Relaxed structures: P42/mnm FeF2(001) on Cmce Ba5Sb4(001)

4 cells of FeF2(001) on 1 of Ba5Sb4(001), with [010] along [010]; the film is strained by −1.9% and −3.6% in the plane and +3.1% along its normal. The learned potential PET-MAD placed the film on the substrate, for up to three pairs of terminations. DFT then relaxed up to 6 Å on each side of the interface, with the rest of the substrate held and the rest of the film rigid, and the same atoms of each slab alone.

The interface (25 Ba, 112 F, 56 Fe and 20 Sb atoms), relaxed in r2SCAN+rVV10:
213
Lattice="9.0642 0 0 -4.5321 8.9062 0 0 0 57.6" pbc="T T F"
Ba 5.839 2.749 6.547
Ba 1.309 6.173 6.54
Sb 3.596 0.01 6.929
Ba 0.122 0.006 7.785
Sb -0.19 3.468 7.803
Sb 4.34 5.451 7.798
Sb 5.645 0.003 8.954
Ba 2.875 2.602 9.385
Ba -1.652 6.309 9.379
Ba 7.499 2.565 10.903
Ba 2.969 6.341 10.901
Sb 1.024 0 11.344
Ba 4.532 0 12.373
Sb 4.532 3.538 12.373
Sb 0 5.368 12.373
Sb 8.041 0 13.403
Ba 1.54 2.603 13.884
Ba -2.992 6.304 13.884
Ba 6.072 2.603 15.416
Ba 1.54 6.304 15.416
Sb 3.509 0 15.897
Ba 0 0 16.927
Sb 0 3.538 16.927
Sb 4.532 5.368 16.927
Sb 5.556 0 17.956
Ba 2.992 2.603 18.438
Ba -1.54 6.304 18.438
Ba 7.524 2.603 19.969
Ba 2.992 6.304 19.969
Sb 1.024 0 20.451
Ba 4.532 0 21.48
Sb 4.532 3.538 21.48
Sb 0 5.368 21.48
Sb 8.041 0 22.51
Ba 1.547 2.524 22.905
Ba -2.98 6.369 22.97
Ba 6.249 2.765 24.399
Ba 1.761 6.116 24.367
Sb -1.329 8.905 24.766
Sb 0.192 3.536 25.953
Ba 9.008 0.004 26.202
Sb 4.678 5.36 26.167
Sb 1.074 8.838 26.169
Ba 3.281 2.395 27.497
Ba -1.454 6.532 27.719
F 7.642 0.795 28.33
Fe 0.587 4.136 28.401
F -3.572 8.087 28.481
F 1.002 6.098 28.639
Fe 5.638 0.618 28.702
Fe 4.271 5.811 28.709
F 3.594 0.01 28.867
F 5.495 2.501 29.224
F 2.968 4.286 29.233
F 1.184 2.278 29.349
F -1.29 4.345 29.289
Fe -0.064 0.548 29.653
F 3.348 7.247 29.833
Fe 1.497 6.886 30.409
F 5.199 5.103 30.528
Fe 6.67 3.481 30.62
F -0.666 6.719 30.696
Fe -1.491 8.5 30.725
F 0.985 8.897 30.699
F 3.462 1.733 30.923
F 8.023 1.896 30.868
Fe 2.276 3.275 30.916
F 0.994 4.773 30.881
F 1.2 0.141 31.082
F 5.825 2.657 32.326
F -1.437 4.234 32.438
Fe -0.039 1.068 32.538
Fe 4.72 1.119 32.513
F 3.249 4.264 32.487
Fe -0.064 5.548 32.533
Fe 4.67 5.596 32.466
F -3.029 6.885 32.535
F 1.365 6.871 32.477
F 1.32 2.491 32.577
F 3.198 8.603 32.575
F -1.139 8.611 32.689
F 0.921 0.243 34.217
F 5.454 0.243 34.217
F -0.843 1.979 34.215
F 3.689 1.979 34.215
Fe 2.305 3.338 34.217
Fe 6.837 3.338 34.217
F 0.922 4.697 34.217
F 5.454 4.697 34.217
F -0.843 6.432 34.215
F 3.689 6.432 34.215
Fe -2.227 7.791 34.217
Fe 2.305 7.791 34.217
Fe 0.039 1.111 35.934
Fe 4.571 1.111 35.934
F 1.414 2.459 35.934
F 5.946 2.459 35.934
F -1.335 4.216 35.934
F 3.197 4.216 35.934
Fe 0.039 5.565 35.934
Fe 4.571 5.565 35.934
F -3.118 6.912 35.934
F 1.414 6.912 35.934
F -1.336 8.669 35.934
F 3.197 8.669 35.934
F 0.921 0.243 37.653
F 5.454 0.243 37.653
F -0.843 1.979 37.651
F 3.689 1.979 37.651
Fe 2.305 3.338 37.652
Fe 6.837 3.338 37.652
F 0.922 4.697 37.653
F 5.454 4.697 37.653
F -0.843 6.432 37.651
F 3.689 6.432 37.651
Fe -2.227 7.791 37.652
Fe 2.305 7.791 37.652
Fe 0.039 1.111 39.37
Fe 4.571 1.111 39.37
F 1.414 2.459 39.37
F 5.946 2.459 39.37
F -1.335 4.216 39.37
F 3.197 4.216 39.37
Fe 0.039 5.565 39.37
Fe 4.571 5.565 39.37
F -3.118 6.912 39.37
F 1.414 6.912 39.37
F -1.336 8.669 39.37
F 3.197 8.669 39.37
F 0.921 0.243 41.088
F 5.454 0.243 41.088
F -0.843 1.979 41.087
F 3.689 1.979 41.087
Fe 2.305 3.338 41.088
Fe 6.837 3.338 41.088
F 0.922 4.697 41.088
F 5.454 4.697 41.088
F -0.843 6.432 41.087
F 3.689 6.432 41.087
Fe -2.227 7.791 41.088
Fe 2.305 7.791 41.088
Fe 0.039 1.111 42.805
Fe 4.571 1.111 42.805
F 1.414 2.459 42.806
F 5.946 2.459 42.806
F -1.335 4.216 42.805
F 3.197 4.216 42.805
Fe 0.039 5.565 42.805
Fe 4.571 5.565 42.805
F -3.118 6.912 42.806
F 1.414 6.912 42.806
F -1.336 8.669 42.805
F 3.197 8.669 42.805
F 0.921 0.243 44.524
F 5.454 0.243 44.524
F -0.843 1.979 44.522
F 3.689 1.979 44.522
Fe 2.305 3.338 44.523
Fe 6.837 3.338 44.523
F 0.922 4.697 44.524
F 5.454 4.697 44.524
F -0.843 6.432 44.522
F 3.689 6.432 44.522
Fe -2.227 7.791 44.523
Fe 2.305 7.791 44.523
Fe 0.039 1.111 46.241
Fe 4.571 1.111 46.241
F 1.414 2.459 46.241
F 5.946 2.459 46.241
F -1.335 4.216 46.241
F 3.197 4.216 46.241
Fe 0.039 5.565 46.241
Fe 4.571 5.565 46.241
F -3.118 6.912 46.241
F 1.414 6.912 46.241
F -1.336 8.669 46.241
F 3.197 8.669 46.241
Fe 2.303 3.338 47.815
Fe 6.835 3.338 47.815
Fe -2.229 7.792 47.815
Fe 2.303 7.792 47.815
F 0.918 0.242 47.889
F 5.45 0.242 47.889
F -0.84 1.984 47.887
F 3.692 1.984 47.887
F 0.918 4.695 47.889
F 5.45 4.695 47.889
F -0.84 6.437 47.887
F 3.692 6.437 47.887
F 1.403 2.445 49.43
F 5.935 2.445 49.43
F -1.319 4.231 49.426
F 3.213 4.231 49.426
F -3.129 6.898 49.43
F 1.403 6.898 49.43
F -1.319 8.684 49.426
F 3.213 8.684 49.426
Fe 0.039 1.115 49.619
Fe 4.571 1.115 49.619
Fe 0.039 5.568 49.619
Fe 4.571 5.568 49.619
Fe 2.308 3.342 50.958
Fe 6.84 3.342 50.958
Fe -2.224 7.795 50.958
Fe 2.308 7.795 50.958
F 1.008 0.172 51.183
F 5.54 0.172 51.183
F -0.931 2.052 51.183
F 3.602 2.052 51.183
F 1.008 4.626 51.183
F 5.54 4.626 51.183
F -0.931 6.505 51.183
F 3.602 6.505 51.183

The strained slab of P42/mnm FeF2(001) alone (112 F and 56 Fe atoms), relaxed in r2SCAN+rVV10:
168
Lattice="9.0642 0 0 -4.5321 8.9062 0 0 0 35.84" pbc="T T F"
F 1.352 2.435 6.791
F 5.884 2.432 6.793
F -1.263 4.292 6.792
F 3.268 4.291 6.792
F -3.179 6.885 6.792
F 1.352 6.886 6.792
F -1.264 8.744 6.792
F 3.269 8.746 6.792
Fe 0.045 1.137 6.954
Fe 4.577 1.134 6.954
Fe 0.045 5.589 6.954
Fe 4.577 5.588 6.953
Fe 2.31 3.362 8.437
Fe 6.842 3.362 8.437
Fe -2.222 7.815 8.437
Fe 2.311 7.815 8.437
F 0.938 0.25 8.573
F 5.472 0.249 8.573
F -0.851 2.021 8.572
F 3.681 2.021 8.573
F 0.939 4.703 8.573
F 5.471 4.703 8.573
F -0.85 6.475 8.573
F 3.683 6.474 8.572
Fe 0.044 1.136 10.244
Fe 4.576 1.135 10.244
F 1.429 2.491 10.198
F 5.963 2.49 10.198
F -1.342 4.234 10.198
F 3.189 4.235 10.198
Fe 0.044 5.589 10.244
Fe 4.576 5.589 10.244
F -3.103 6.944 10.198
F 1.429 6.946 10.198
F -1.342 8.687 10.198
F 3.189 8.687 10.198
F 0.926 0.269 11.909
F 5.458 0.269 11.909
F -0.838 2.004 11.908
F 3.694 2.004 11.908
Fe 2.309 3.363 11.908
Fe 6.842 3.363 11.908
F 0.926 4.722 11.909
F 5.458 4.722 11.909
F -0.838 6.457 11.908
F 3.694 6.457 11.908
Fe -2.223 7.816 11.908
Fe 2.309 7.816 11.908
Fe 0.043 1.137 13.626
Fe 4.575 1.137 13.626
F 1.419 2.484 13.626
F 5.951 2.484 13.626
F -1.331 4.241 13.626
F 3.201 4.241 13.626
Fe 0.043 5.59 13.626
Fe 4.575 5.59 13.626
F -3.114 6.937 13.626
F 1.419 6.937 13.626
F -1.331 8.694 13.626
F 3.201 8.694 13.626
F 0.926 0.269 15.345
F 5.458 0.269 15.345
F -0.838 2.004 15.343
F 3.694 2.004 15.343
Fe 2.309 3.363 15.344
Fe 6.842 3.363 15.344
F 0.926 4.722 15.345
F 5.458 4.722 15.345
F -0.838 6.457 15.343
F 3.694 6.457 15.343
Fe -2.223 7.816 15.344
Fe 2.309 7.816 15.344
Fe 0.043 1.137 17.062
Fe 4.575 1.137 17.062
F 1.419 2.484 17.062
F 5.951 2.484 17.062
F -1.331 4.241 17.061
F 3.201 4.241 17.061
Fe 0.043 5.59 17.062
Fe 4.575 5.59 17.062
F -3.114 6.937 17.062
F 1.419 6.937 17.062
F -1.331 8.694 17.061
F 3.201 8.694 17.061
F 0.926 0.269 18.78
F 5.458 0.269 18.78
F -0.838 2.004 18.779
F 3.694 2.004 18.779
Fe 2.309 3.363 18.78
Fe 6.842 3.363 18.78
F 0.926 4.722 18.78
F 5.458 4.722 18.78
F -0.838 6.457 18.779
F 3.694 6.457 18.779
Fe -2.223 7.816 18.78
Fe 2.309 7.816 18.78
Fe 0.043 1.137 20.497
Fe 4.575 1.137 20.497
F 1.419 2.484 20.497
F 5.951 2.484 20.497
F -1.331 4.241 20.497
F 3.201 4.241 20.497
Fe 0.043 5.59 20.497
Fe 4.575 5.59 20.497
F -3.114 6.937 20.497
F 1.419 6.937 20.497
F -1.331 8.694 20.497
F 3.201 8.694 20.497
F 0.926 0.269 22.216
F 5.458 0.269 22.216
F -0.838 2.004 22.214
F 3.694 2.004 22.214
Fe 2.309 3.363 22.215
Fe 6.842 3.363 22.215
F 0.926 4.722 22.216
F 5.458 4.722 22.216
F -0.838 6.457 22.214
F 3.694 6.457 22.214
Fe -2.223 7.816 22.215
Fe 2.309 7.816 22.215
Fe 0.043 1.137 23.933
Fe 4.575 1.137 23.933
F 1.419 2.484 23.933
F 5.951 2.484 23.933
F -1.331 4.241 23.933
F 3.201 4.241 23.933
Fe 0.043 5.59 23.933
Fe 4.575 5.59 23.933
F -3.114 6.937 23.933
F 1.419 6.937 23.933
F -1.331 8.694 23.933
F 3.201 8.694 23.933
Fe 2.308 3.364 25.507
Fe 6.84 3.364 25.507
Fe -2.225 7.817 25.507
Fe 2.308 7.817 25.507
F 0.922 0.267 25.58
F 5.454 0.267 25.58
F -0.836 2.009 25.579
F 3.697 2.009 25.579
F 0.922 4.72 25.58
F 5.454 4.72 25.58
F -0.836 6.462 25.579
F 3.697 6.462 25.579
F 1.407 2.47 27.122
F 5.939 2.47 27.122
F -1.315 4.256 27.118
F 3.217 4.256 27.118
F -3.125 6.923 27.122
F 1.407 6.923 27.122
F -1.315 8.709 27.118
F 3.217 8.709 27.118
Fe 0.043 1.14 27.311
Fe 4.575 1.14 27.311
Fe 0.043 5.593 27.311
Fe 4.575 5.593 27.311
Fe 2.312 3.366 28.65
Fe 6.844 3.366 28.65
Fe -2.22 7.819 28.65
Fe 2.312 7.819 28.65
F 1.012 0.198 28.875
F 5.544 0.198 28.875
F -0.926 2.077 28.875
F 3.606 2.077 28.875
F 1.012 4.651 28.875
F 5.545 4.651 28.875
F -0.926 6.53 28.875
F 3.606 6.53 28.875
